Relaxed point defects in Na6Mg3Si4Se12 (P2)

Each is one defect in a periodic cell, named by the atoms that it adds and removes. Nearby atoms may have rearranged, and its site needn't be the most stable one. Unless it was free, the lattice is the bulk crystal's, which may come from another functional.

Mg in place of one Si atom (Mg10Na18Se36Si11, charge +3, atomic moments summing to 0.6 μB), loosely relaxed in r2SCAN+rVV10:
75
Lattice="0 -11.5751 0 -8.8846 0 7.4673 -11.1352 0 -7.4909" pbc="T T T"
Se -11.076 -10.775 -6.086
Mg -12.153 -1.686 -5.867
Se -9.761 -2.394 -5.779
Se -9.885 -5.555 -5.69
Se -13.263 -3.93 -5.694
Na -15.521 -3.712 -3.788
Na -8.901 -0.324 -3.75
Na -12.173 -5.693 -3.683
Na -12.251 -9.388 -3.571
Na -8.783 -7.644 -3.636
Na -8.572 -3.747 -3.623
Se -14.453 -9.767 -1.894
Se -7.879 -9.774 -1.874
Se -14.45 -5.697 -1.852
Se -11.114 -11.519 -1.759
Se -4.486 -11.432 -1.782
Se -17.668 -7.687 -1.793
Se -10.944 -7.643 -1.793
Se -4.336 -7.607 -1.849
Se -17.736 -3.831 -1.828
Se -11.055 -3.804 -1.757
Se -4.504 -3.827 -1.813
Se -7.747 -5.681 -1.745
Se -14.409 -1.962 -1.722
Se -7.744 -1.945 -1.611
Se -17.869 -11.473 -1.424
Si -6.692 -11.558 -1.167
Si -16.617 -5.74 -1.218
Si -3.317 -5.671 -1.183
Si -13.311 -0.036 -1.179
Si -9.939 -5.699 -1.134
Mg -3.707 -1.857 -0.29
Mg -16.375 -9.552 -0.182
Mg -3.441 -9.471 -0.14
Mg -13.229 -3.889 -0.077
Mg -9.998 -9.63 -0.004
Na -6.677 -7.75 -0.006
Na -13.283 -7.685 -0.003
Mg -6.701 -3.883 0.029
Mg -16.533 -2.015 -0.001
Mg -9.988 -1.888 0.004
Si -16.585 -5.718 1.059
Si -9.967 -5.721 1.142
Si -3.356 -5.748 1.097
Si -13.341 -0.007 1.102
Si -6.654 -0.001 1.111
Se -15.593 -11.523 1.617
Se -12.233 -1.925 1.633
Se -5.513 -1.93 1.623
Se -8.848 -11.522 1.708
Se -15.778 -7.749 1.734
Se -2.302 -7.647 1.726
Se -15.371 -3.902 1.674
Se -8.845 -3.815 1.743
Se -2.344 -11.08 1.799
Se -5.429 -9.798 1.835
Se -12.192 -9.749 1.776
Se -8.979 -7.682 1.772
Se -5.495 -5.664 1.771
Se -12.145 -5.628 1.764
Na -11.132 -7.701 3.636
Na -14.477 -9.589 3.668
Na -7.783 -9.567 3.725
Na -4.423 -7.726 3.711
Na -14.396 -5.753 3.671
Na -7.747 -5.721 3.691
Na -11.106 -3.629 3.699
Na -11.084 -0.092 3.692
Na -4.651 -0.18 3.9
Se -10.035 -5.573 5.598
Se -10.09 -9.695 5.656
Se -10.004 -1.766 6.325
Si -8.906 -11.338 6.583
Mg -8.707 -4.006 7.292
Na -8.911 -7.61 7.369

Mg in place of one Si atom (Mg10Na18Se36Si11, charge +1, atomic moments summing to 0.6 μB), relaxed in r2SCAN+rVV10:
75
Lattice="0 -11.5751 0 -8.8846 0 7.4673 -11.1352 0 -7.4909" pbc="T T T"
Na -11.09 -7.82 -7.409
Se -9.869 -2.227 -5.841
Se -9.879 -5.559 -5.694
Se -9.921 -9.795 -5.418
Mg -11.215 -0.356 -4.811
Na -12.186 -5.629 -3.801
Na -8.389 -0.103 -3.805
Na -12.309 -9.225 -3.679
Na -8.843 -7.791 -3.738
Na -8.658 -3.7 -3.708
Se -11.262 -0.029 -2.151
Se -14.666 -9.828 -1.908
Se -14.476 -5.705 -1.887
Se -4.452 -11.54 -1.8
Se -7.767 -9.734 -1.79
Se -17.688 -7.705 -1.76
Se -10.953 -7.67 -1.769
Se -4.377 -7.655 -1.838
Se -7.771 -5.679 -1.784
Se -17.788 -3.86 -1.778
Se -4.508 -3.862 -1.785
Se -11.07 -3.837 -1.773
Se -14.528 -1.996 -1.738
Se -7.749 -1.935 -1.653
Si -13.41 -0.049 -1.353
Se -18.182 -11.556 -1.18
Si -16.645 -5.757 -1.196
Si -3.334 -5.734 -1.183
Si -6.62 -0.007 -1.15
Si -9.944 -5.727 -1.148
Mg -3.371 -1.998 -0.162
Mg -3.4 -9.561 -0.139
Na -13.364 -7.769 -0.107
Mg -13.279 -3.917 -0.114
Mg -9.854 -9.529 -0.015
Na -6.627 -7.717 0.04
Mg -6.655 -3.892 0
Mg -16.625 -2.005 0.029
Mg -9.905 -1.976 -0.021
Mg -16.837 -9.632 0.21
Si -13.233 -0.027 0.928
Se -1.929 -11.572 1.016
Si -16.574 -5.728 1.084
Si -9.967 -5.726 1.128
Si -3.34 -5.74 1.098
Si -6.623 -0.037 1.112
Se -12.152 -1.952 1.475
Se -15.417 -11.566 1.586
Se -8.853 -11.53 1.612
Se -12.087 -9.774 1.62
Se -2.177 -3.847 1.643
Se -5.514 -1.963 1.617
Se -2.342 -7.69 1.722
Se -12.155 -5.683 1.721
Se -15.387 -3.874 1.663
Se -8.828 -3.834 1.731
Se -5.443 -9.822 1.837
Se -15.615 -7.672 1.764
Se -8.951 -7.66 1.8
Se -5.5 -5.659 1.782
Na -14.35 -9.606 3.639
Na -11.065 -0.155 3.621
Na -4.477 -7.752 3.698
Na -11.144 -7.74 3.652
Na -14.414 -5.746 3.687
Na -7.774 -5.706 3.742
Na -11.177 -3.699 3.651
Na -4.406 -3.715 3.675
Na -7.815 -9.632 3.793
Na -4.928 -0.232 3.984
Se -10.111 -9.717 5.604
Se -10.046 -5.695 5.635
Se -10.012 -2.009 5.722
Si -9.351 -0.022 6.595
Mg -8.893 -3.885 7.352

Mg in place of one Si atom (Mg10Na18Se36Si11, charge -1, atomic moments summing to 0.5 μB), relaxed in r2SCAN+rVV10:
75
Lattice="0 -11.5751 0 -8.8846 0 7.4673 -11.1352 0 -7.4909" pbc="T T T"
Mg -11.2 -0.12 -6.01
Se -9.825 -2.13 -5.883
Se -9.897 -5.751 -5.721
Se -9.877 -9.657 -5.613
Na -12.25 -9.55 -3.803
Na -8.848 -7.783 -3.806
Na -12.175 -5.717 -3.807
Na -15.538 -3.667 -3.785
Na -8.841 -3.722 -3.808
Na -8.816 -0.155 -3.839
Se -14.463 -5.682 -1.871
Se -11.13 -11.553 -1.782
Se -14.52 -9.781 -1.816
Se -7.834 -9.779 -1.838
Se -17.646 -7.708 -1.817
Se -10.969 -7.696 -1.819
Se -4.304 -7.684 -1.789
Se -7.803 -5.663 -1.824
Se -17.771 -3.878 -1.79
Se -11.119 -3.862 -1.76
Se -17.8 -11.528 -1.696
Se -4.482 -11.545 -1.725
Se -4.437 -3.831 -1.726
Se -14.453 -1.962 -1.676
Se -7.78 -1.966 -1.689
Si -16.633 -5.765 -1.192
Si -9.978 -5.753 -1.166
Si -13.335 -0.03 -1.188
Si -6.684 -0.036 -1.158
Si -3.297 -5.732 -1.148
Mg -9.995 -9.671 -0.052
Na -13.297 -7.728 -0.066
Na -6.679 -7.711 -0.053
Mg -13.319 -3.904 -0.06
Mg -10.001 -1.914 -0.056
Na -19.969 -7.797 0.007
Mg -19.903 -3.879 0.035
Mg -6.663 -3.873 -0.036
Mg -16.652 -1.939 0.006
Mg -3.386 -9.688 0.053
Mg -16.747 -9.641 0.126
Mg -3.343 -1.838 0.09
Si -16.609 -5.768 1.092
Si -9.988 -5.754 1.114
Si -3.319 -5.726 1.131
Si -13.303 -0.038 1.089
Si -6.715 -0.032 1.116
Se -12.202 -1.976 1.597
Se -5.654 -1.979 1.649
Se -15.493 -11.567 1.688
Se -8.932 -11.567 1.652
Se -2.491 -11.506 1.707
Se -15.436 -3.894 1.668
Se -8.852 -3.859 1.691
Se -2.167 -3.842 1.72
Se -12.144 -9.781 1.768
Se -5.658 -9.724 1.793
Se -15.541 -7.665 1.752
Se -8.984 -7.693 1.758
Se -2.334 -7.677 1.764
Se -12.155 -5.673 1.763
Se -5.5 -5.657 1.765
Na -14.432 -9.601 3.705
Na -7.81 -9.61 3.745
Na -11.093 -7.761 3.713
Na -4.426 -7.805 3.712
Na -14.4 -5.696 3.723
Na -7.75 -5.728 3.72
Na -11.08 -3.695 3.719
Na -11.121 -0.179 3.726
Na -4.497 -0.115 3.715
Se -10.059 -9.791 5.652
Se -10.005 -5.669 5.678
Se -9.986 -1.975 5.861
Si -8.875 -0.041 6.273

Mg in place of one Se atom (Mg10Na18Se35Si12, charge +2), relaxed in r2SCAN+rVV10:
75
Lattice="0 -11.5751 0 -8.8846 0 7.4673 -11.1352 0 -7.4909" pbc="T T T"
Na -11.147 -7.711 -7.474
Si -11.095 -0.005 -6.396
Se -9.962 -1.93 -5.896
Se -9.869 -9.792 -5.708
Se -10.021 -5.656 -5.714
Na -8.941 -7.74 -3.775
Na -9.093 -3.705 -3.782
Na -12.305 -9.644 -3.663
Na -12.281 -5.71 -3.746
Na -15.506 -0.146 -3.746
Na -9.206 -0.14 -3.625
Se -7.528 -1.96 -2.042
Se -7.859 -9.771 -1.904
Se -17.752 -7.602 -1.878
Se -7.857 -5.621 -1.872
Se -4.426 -0.027 -1.887
Se -17.792 -11.521 -1.751
Se -11.034 -7.685 -1.82
Se -4.317 -7.714 -1.805
Se -14.523 -5.661 -1.806
Se -4.455 -3.862 -1.778
Se -14.567 -9.781 -1.653
Se -11.177 -3.815 -1.703
Se -14.52 -1.956 -1.512
Se -11.294 -0.027 -1.454
Si -6.645 -11.562 -1.28
Si -3.278 -5.786 -1.206
Si -16.692 -5.704 -1.172
Si -10.024 -5.741 -1.187
Si -13.515 -0.034 -0.773
Mg -16.854 -9.44 -0.221
Mg -16.855 -2.041 -0.249
Na -6.69 -7.722 -0.064
Mg -6.658 -3.921 -0.058
Mg -10.094 -9.657 0.027
Mg -3.222 -9.577 -0.006
Na -13.327 -7.716 0.029
Mg -13.373 -3.911 -0.002
Mg -3.275 -1.887 0.009
Mg -10.178 -1.973 0.103
Si -6.626 -0.064 1.004
Si -16.739 -5.741 1.125
Si -10.012 -5.748 1.088
Si -3.336 -5.726 1.085
Si -13.676 -11.562 1.549
Se -5.531 -1.98 1.531
Se -8.846 -3.827 1.609
Se -8.841 -0.023 1.567
Se -2.17 -11.505 1.673
Se -5.464 -9.814 1.69
Se -15.72 -7.692 1.723
Se -9.002 -7.686 1.728
Se -5.505 -5.666 1.73
Se -15.57 -3.812 1.714
Se -2.191 -3.836 1.681
Se -12.198 -9.765 1.838
Se -2.327 -7.661 1.776
Se -12.168 -5.63 1.791
Se -12.368 -1.979 1.861
Na -7.748 -9.62 3.626
Na -7.777 -5.721 3.621
Na -10.933 -0.057 3.638
Na -14.439 -9.502 3.7
Na -11.12 -7.796 3.665
Na -4.443 -7.773 3.719
Na -14.454 -5.843 3.691
Na -10.909 -3.711 3.704
Na -4.423 -3.669 3.714
Mg -14.227 -1.984 3.787
Se -9.998 -9.729 5.636
Se -10.007 -5.687 5.629
Se -6.751 -3.868 5.657
Se -9.993 -1.932 5.797
Si -8.874 -0.004 6.294
Mg -8.912 -3.879 7.441

Mg in place of one Se atom (Mg10Na18Se35Si12, charge +4), relaxed in r2SCAN+rVV10:
75
Lattice="0 -11.5751 0 -8.8846 0 7.4673 -11.1352 0 -7.4909" pbc="T T T"
Si -11.134 -0.01 -6.355
Se -10.008 -1.936 -5.837
Se -9.912 -9.796 -5.656
Se -10.024 -5.674 -5.7
Na -8.964 -7.715 -3.778
Na -9.097 -3.746 -3.79
Na -12.343 -9.502 -3.75
Na -12.287 -5.677 -3.743
Na -9.241 -0.147 -3.613
Mg -5.377 -2.214 -3.48
Se -4.538 -0.085 -2.054
Se -7.657 -1.98 -1.959
Se -7.894 -9.765 -1.941
Se -17.779 -7.591 -1.887
Se -7.865 -5.621 -1.863
Se -14.657 -9.721 -1.766
Se -11.039 -7.699 -1.772
Se -4.278 -7.747 -1.815
Se -14.545 -5.638 -1.819
Se -17.817 -11.511 -1.699
Se -4.448 -3.89 -1.722
Se -11.19 -3.819 -1.669
Se -14.628 -2.013 -1.56
Si -6.693 -11.561 -1.304
Si -3.258 -5.823 -1.187
Si -16.712 -5.703 -1.165
Si -10.023 -5.748 -1.16
Se -11.355 -0.073 -1.184
Si -13.792 -0.033 -1.015
Mg -16.978 -9.39 -0.2
Mg -16.976 -2.069 -0.233
Na -6.646 -7.707 -0.105
Mg -9.821 -2.116 -0.07
Mg -9.883 -9.478 0.029
Na -13.363 -7.665 -0.001
Na -0.026 -7.704 0.02
Mg -13.375 -3.971 0.005
Mg -6.639 -3.971 -0.023
Mg -0.055 -3.891 0.014
Mg -3.204 -9.542 0.055
Mg -3.266 -1.899 0.053
Si -12.641 -11.545 0.905
Si -6.641 -0.048 0.975
Si -16.748 -5.747 1.133
Si -9.995 -5.742 1.115
Si -3.336 -5.717 1.1
Se -5.558 -1.968 1.499
Se -8.873 -0.024 1.499
Se -2.209 -11.507 1.71
Se -5.504 -9.792 1.659
Se -15.731 -7.717 1.704
Se -5.51 -5.687 1.723
Se -15.56 -3.82 1.73
Se -8.813 -3.837 1.652
Se -2.206 -3.828 1.712
Se -8.918 -7.645 1.756
Se -2.325 -7.642 1.799
Se -12.148 -5.622 1.842
Se -12.121 -9.65 1.879
Se -12.475 -1.974 1.939
Na -7.747 -5.714 3.642
Na -7.757 -9.645 3.654
Na -14.435 -9.442 3.706
Na -4.52 -7.724 3.65
Na -14.454 -5.888 3.706
Na -10.834 -3.701 3.738
Na -4.508 -3.691 3.66
Na -4.514 -0.156 3.656
Na -10.896 -0.085 3.705
Na -10.972 -7.715 3.768
Se -10.031 -9.743 5.67
Se -9.994 -5.675 5.656
Se -6.79 -3.877 5.671
Se -10.017 -1.932 5.838
Si -8.902 -0.007 6.338

Mg in place of one Se atom (Mg10Na18Se35Si12, charge -2), relaxed in r2SCAN+rVV10:
75
Lattice="0 -11.5751 0 -8.8846 0 7.4673 -11.1352 0 -7.4909" pbc="T T T"
Na -11.112 -7.725 -7.443
Mg -11.111 -3.98 -7.382
Si -11.163 -0.078 -6.356
Se -10.068 -1.988 -5.807
Se -9.966 -9.873 -5.692
Se -9.991 -5.804 -5.67
Na -12.223 -5.73 -3.763
Na -5.721 -5.458 -3.807
Na -8.903 -3.841 -3.816
Na -12.258 -9.646 -3.74
Na -8.89 -7.833 -3.75
Na -15.634 -3.701 -3.704
Na -9.112 -0.205 -3.63
Se -14.563 -9.783 -1.883
Se -7.916 -9.735 -1.875
Se -4.069 -11.454 -1.768
Se -11.068 -7.691 -1.79
Se -17.731 -7.608 -1.847
Se -4.383 -7.628 -1.83
Se -4.508 -3.802 -1.754
Si -6.655 -0.185 -1.798
Se -7.899 -5.743 -1.744
Se -14.507 -5.612 -1.662
Se -11.271 -3.888 -1.687
Se -17.765 -0.099 -1.723
Se -11.281 -11.546 -1.634
Se -17.812 -3.99 -1.556
Se -8.097 -2.166 -1.609
Se -14.491 -1.906 -1.605
Si -3.371 -5.709 -1.178
Si -10.091 -5.749 -1.113
Si -13.466 -11.549 -0.938
Si -16.613 -5.836 -0.825
Mg -16.878 -9.583 -0.366
Mg -9.967 -9.68 -0.09
Mg -3.273 -9.623 -0.081
Mg -16.784 -2.057 -0.096
Mg -3.299 -1.832 -0.104
Na -6.725 -7.769 -0.035
Na -13.384 -7.745 0.025
Mg -6.801 -3.871 -0.026
Mg -10.065 -1.889 0.001
Mg -13.423 -3.741 0.171
Si -6.584 -0.079 0.588
Si -3.38 -5.719 1.111
Si -10.071 -5.741 1.177
Si -13.429 -11.432 1.403
Se -5.537 -1.961 1.431
Se -8.727 -11.55 1.455
Se -5.476 -9.848 1.529
Si -16.495 -6.075 1.519
Se -15.773 -8.364 1.559
Se -2.224 -11.539 1.668
Se -11.98 -9.667 1.732
Se -2.379 -7.679 1.748
Se -2.226 -3.849 1.727
Se -12.104 -1.834 1.681
Se -9.005 -7.646 1.821
Se -5.546 -5.661 1.785
Se -8.925 -3.864 1.785
Se -12.257 -5.647 1.856
Se -15.48 -3.07 1.875
Mg -14.61 -1.197 3.369
Na -7.67 -9.704 3.528
Na -4.44 -0.164 3.605
Na -10.868 -0.051 3.632
Na -14.368 -9.546 3.736
Na -11.133 -7.77 3.738
Na -4.458 -7.703 3.74
Na -11.138 -3.65 3.73
Na -7.792 -5.684 3.762
Se -9.798 -9.718 5.601
Se -10.073 -5.663 5.685
Se -9.898 -2.021 5.8
Si -8.859 -0.069 6.326

Mg in place of one Se atom (Mg10Na18Se35Si12, charge -4), relaxed in r2SCAN+rVV10:
75
Lattice="0 -11.5751 0 -8.8846 0 7.4673 -11.1352 0 -7.4909" pbc="T T T"
Mg -11.102 -3.967 -7.4
Si -11.223 -0.095 -6.347
Se -10.178 -2.014 -5.755
Se -10.044 -5.792 -5.69
Se -10.161 -9.827 -5.624
Na -8.807 -3.837 -3.893
Na -8.9 -7.811 -3.761
Na -12.377 -9.655 -3.689
Na -15.561 -7.7 -3.681
Na -12.233 -5.704 -3.749
Na -15.64 -3.694 -3.694
Na -9.265 -0.095 -3.592
Si -6.649 -0.096 -1.947
Se -4.147 -11.502 -1.781
Se -14.613 -9.836 -1.777
Se -7.948 -9.633 -1.826
Se -11.082 -7.657 -1.787
Se -4.354 -7.658 -1.824
Se -17.692 -7.596 -1.846
Se -7.867 -5.727 -1.764
Se -4.488 -3.86 -1.756
Se -17.859 -0.058 -1.792
Se -11.251 -11.493 -1.663
Se -11.194 -3.875 -1.726
Se -7.965 -2.156 -1.701
Se -14.504 -5.608 -1.646
Se -14.437 -1.925 -1.65
Se -17.761 -3.888 -1.497
Si -3.35 -5.74 -1.153
Si -10.053 -5.742 -1.12
Si -13.435 -0.007 -0.917
Si -16.646 -5.826 -0.837
Mg -9.952 -9.655 -0.069
Mg -3.31 -9.677 -0.081
Mg -3.343 -1.861 -0.12
Mg -9.953 -1.834 -0.111
Na -19.934 -7.764 -0.022
Na -13.43 -7.78 0.035
Na -6.699 -7.729 -0.033
Mg -6.754 -3.869 -0.042
Mg -13.363 -3.712 0.138
Mg -16.688 -1.872 0.061
Mg -16.631 -10.387 0.408
Si -6.596 -0.026 0.497
Si -3.368 -5.748 1.134
Si -10.01 -5.741 1.174
Se -8.711 -11.537 1.437
Se -5.56 -1.931 1.388
Si -13.281 -0.008 1.422
Se -5.483 -9.823 1.524
Si -16.533 -6.016 1.515
Se -15.791 -8.291 1.645
Se -11.881 -1.919 1.558
Se -11.949 -9.686 1.719
Se -2.232 -3.863 1.726
Se -2.29 -0.012 1.666
Se -2.37 -7.697 1.776
Se -8.955 -7.646 1.828
Se -12.202 -5.677 1.834
Se -5.536 -5.656 1.796
Se -8.84 -3.889 1.786
Se -15.323 -3.127 1.882
Mg -15.407 -0.692 2.675
Na -7.653 -9.674 3.606
Na -14.582 -5.458 3.603
Na -4.503 -0.152 3.648
Na -10.935 -0.105 3.635
Na -14.264 -9.536 3.696
Na -11.098 -7.777 3.717
Na -11.164 -3.658 3.706
Na -7.731 -5.673 3.841
Se -9.916 -9.743 5.636
Se -10.058 -5.681 5.688
Se -9.953 -2.034 5.811
Si -8.892 -0.078 6.321

Mg in place of one Se atom (Mg10Na18Se35Si12, charge +3, atomic moments summing to 0.4 μB), relaxed in r2SCAN+rVV10:
75
Lattice="0 -11.5751 0 -8.8846 0 7.4673 -11.1352 0 -7.4909" pbc="T T T"
Na -11.149 -7.716 -7.472
Si -11.102 -0.009 -6.39
Se -9.962 -1.93 -5.888
Se -9.87 -9.796 -5.708
Se -10.026 -5.67 -5.703
Na -8.958 -7.725 -3.781
Na -9.125 -3.716 -3.782
Na -12.283 -9.609 -3.712
Na -5.589 -5.896 -3.742
Na -12.294 -5.7 -3.738
Na -9.209 -0.141 -3.65
Mg -5.376 -2.232 -3.503
Se -7.624 -1.976 -1.979
Se -4.496 -0.096 -2.003
Se -7.857 -9.764 -1.939
Se -17.763 -7.596 -1.884
Se -7.873 -5.611 -1.853
Se -17.804 -11.513 -1.756
Se -11.044 -7.674 -1.812
Se -4.304 -7.746 -1.792
Se -14.535 -5.65 -1.803
Se -14.567 -9.753 -1.697
Se -4.455 -3.903 -1.705
Se -11.204 -3.808 -1.687
Se -14.537 -1.949 -1.503
Se -11.27 -0.016 -1.522
Si -6.67 -11.571 -1.298
Si -3.263 -5.829 -1.175
Si -16.701 -5.705 -1.163
Si -10.039 -5.731 -1.17
Si -13.497 -0.014 -0.935
Mg -16.905 -2.033 -0.271
Mg -16.887 -9.424 -0.236
Mg -9.99 -9.609 -0.072
Na -6.681 -7.713 -0.073
Mg -3.206 -9.562 0.036
Na -13.329 -7.671 0.025
Mg -13.396 -3.93 0.002
Mg -6.671 -3.944 -0.008
Mg -0.03 -3.883 -0.003
Mg -10.029 -1.986 -0.035
Mg -3.269 -1.897 0.029
Si -6.633 -0.059 0.985
Si -16.745 -5.75 1.136
Si -10.025 -5.734 1.104
Si -3.334 -5.73 1.111
Si -13.369 -11.482 1.371
Se -5.543 -1.972 1.525
Se -8.864 -0.011 1.513
Se -8.866 -3.806 1.625
Se -2.18 -11.514 1.675
Se -5.483 -9.805 1.667
Se -15.723 -7.713 1.716
Se -9 -7.672 1.726
Se -5.506 -5.679 1.746
Se -15.565 -3.831 1.744
Se -2.194 -3.836 1.699
Se -2.322 -7.661 1.799
Se -12.177 -5.593 1.829
Se -12.106 -9.695 1.867
Se -12.491 -1.959 1.964
Na -7.76 -9.616 3.624
Na -7.764 -5.712 3.621
Na -14.422 -9.473 3.705
Na -4.468 -7.767 3.7
Na -11.049 -7.728 3.738
Na -10.879 -3.712 3.735
Na -4.438 -3.664 3.713
Na -10.889 -0.097 3.661
Na -4.415 -0.131 3.707
Se -10.024 -9.743 5.645
Se -10.001 -5.685 5.65
Se -6.763 -3.872 5.663
Se -10 -1.94 5.815
Si -8.884 -0.007 6.301

Mg in place of one Se atom (Mg10Na18Se35Si12, charge +1, atomic moments summing to 0.5 μB), loosely relaxed in r2SCAN+rVV10:
75
Lattice="0 -11.5751 0 -8.8846 0 7.4673 -11.1352 0 -7.4909" pbc="T T T"
Si -11.149 -0.033 -6.389
Se -10.028 -1.945 -5.862
Se -9.95 -9.817 -5.705
Se -10.065 -5.71 -5.707
Na -8.938 -7.77 -3.795
Na -9.033 -3.757 -3.823
Na -15.499 -0.146 -3.761
Na -12.288 -9.654 -3.704
Na -15.559 -7.718 -3.717
Na -12.277 -5.689 -3.739
Na -15.583 -3.696 -3.73
Na -9.18 -0.147 -3.662
Se -4.483 -0.103 -1.955
Se -7.853 -9.778 -1.904
Se -7.856 -5.645 -1.858
Se -7.662 -1.966 -1.908
Se -11.027 -7.685 -1.82
Se -4.351 -7.712 -1.825
Se -17.728 -7.582 -1.833
Se -4.489 -3.859 -1.817
Se -17.797 -11.557 -1.735
Se -14.543 -9.782 -1.728
Se -14.511 -5.626 -1.71
Se -17.849 -3.897 -1.704
Se -11.169 -3.818 -1.723
Se -14.494 -1.931 -1.559
Se -11.262 -11.565 -1.516
Si -6.672 -0.01 -1.262
Si -3.321 -5.773 -1.222
Si -10.031 -5.737 -1.185
Si -16.658 -5.725 -0.984
Si -13.478 -0.016 -0.829
Mg -16.845 -9.492 -0.246
Mg -16.801 -2.038 -0.151
Na -6.702 -7.723 -0.059
Mg -6.676 -3.914 -0.057
Mg -10.068 -9.648 0.007
Mg -3.235 -9.559 -0.015
Na -13.337 -7.727 0.03
Na -0.014 -7.718 0.009
Mg -0.015 -3.911 0.007
Mg -10.048 -1.939 -0.019
Mg -3.302 -1.921 -0.032
Mg -13.368 -3.812 0.065
Si -6.611 -0.046 1.021
Si -10.02 -5.738 1.094
Si -3.359 -5.72 1.072
Si -16.685 -5.853 1.342
Si -13.575 -11.551 1.504
Se -5.532 -1.978 1.543
Se -2.236 -11.524 1.624
Se -8.85 -3.828 1.627
Se -8.816 0 1.581
Se -5.458 -9.788 1.696
Se -15.747 -7.999 1.665
Se -8.997 -7.665 1.748
Se -5.523 -5.662 1.733
Se -2.218 -3.835 1.676
Se -12.126 -9.736 1.807
Se -2.352 -7.652 1.767
Se -12.184 -5.626 1.794
Se -15.524 -3.463 1.776
Se -12.193 -1.922 1.767
Mg -14.294 -1.906 3.545
Na -14.544 -5.814 3.593
Na -10.92 -0.06 3.63
Na -7.741 -9.593 3.658
Na -14.406 -9.545 3.671
Na -11.131 -7.776 3.673
Na -7.762 -5.682 3.678
Na -10.969 -3.708 3.693
Se -10.01 -9.748 5.634
Se -10.038 -5.686 5.627
Se -9.993 -1.959 5.783
Si -8.887 -0.031 6.301

Mg in place of one Se atom (Mg10Na18Se35Si12, charge -1, atomic moments summing to 0.4 μB), relaxed in r2SCAN+rVV10:
75
Lattice="0 -11.5751 0 -8.8846 0 7.4673 -11.1352 0 -7.4909" pbc="T T T"
Na -11.137 -7.735 -7.468
Mg -11.11 -3.996 -7.404
Si -11.188 -0.087 -6.37
Se -10.09 -1.993 -5.814
Se -10.002 -9.874 -5.704
Se -10.005 -5.812 -5.691
Na -8.9 -3.837 -3.857
Na -8.904 -7.82 -3.786
Na -12.218 -5.725 -3.759
Na -12.268 -9.649 -3.739
Na -15.569 -7.685 -3.723
Na -15.614 -3.701 -3.688
Na -9.119 -0.189 -3.664
Se -14.55 -9.786 -1.867
Se -7.906 -9.719 -1.877
Se -17.738 -7.61 -1.863
Se -4.278 -0.06 -1.86
Se -11.044 -7.676 -1.799
Se -4.377 -7.689 -1.825
Se -7.871 -5.703 -1.772
Se -14.5 -5.607 -1.662
Se -4.495 -3.854 -1.748
Se -11.199 -3.839 -1.713
Se -7.9 -2.092 -1.703
Se -17.807 -0.084 -1.748
Se -11.262 -11.533 -1.605
Se -17.806 -3.97 -1.564
Se -14.49 -1.904 -1.585
Si -6.682 -0.083 -1.569
Si -3.357 -5.763 -1.176
Si -10.06 -5.731 -1.139
Si -13.461 -11.552 -0.916
Si -16.619 -5.828 -0.844
Mg -16.89 -9.585 -0.381
Mg -9.999 -9.64 -0.056
Mg -3.281 -9.633 -0.087
Mg -16.793 -2.043 -0.08
Na -13.387 -7.74 0.021
Na -6.717 -7.734 -0.032
Mg -6.738 -3.904 -0.013
Mg -10.018 -1.895 -0.04
Mg -3.299 -1.946 -0.045
Mg -13.419 -3.724 0.167
Si -6.598 -0.047 0.773
Si -10.057 -5.724 1.146
Si -3.37 -5.748 1.114
Si -13.429 -11.442 1.426
Se -8.762 -11.541 1.505
Se -15.798 -8.355 1.54
Si -16.516 -6.07 1.496
Se -5.552 -1.962 1.487
Se -2.267 -11.559 1.618
Se -5.46 -9.813 1.59
Se -2.218 -3.869 1.719
Se -8.896 -3.838 1.726
Se -12.083 -1.837 1.674
Se -11.998 -9.656 1.751
Se -2.375 -7.698 1.761
Se -8.998 -7.63 1.802
Se -5.535 -5.667 1.787
Se -12.241 -5.635 1.826
Se -15.469 -3.05 1.9
Mg -14.488 -1.277 3.424
Na -7.702 -9.648 3.587
Na -14.606 -5.447 3.604
Na -10.872 -0.062 3.602
Na -14.383 -9.505 3.676
Na -11.126 -7.744 3.718
Na -11.111 -3.677 3.705
Na -4.413 -0.162 3.65
Na -7.782 -5.657 3.753
Se -9.939 -9.768 5.62
Se -10.07 -5.685 5.665
Se -9.953 -2.028 5.787
Si -8.896 -0.089 6.316
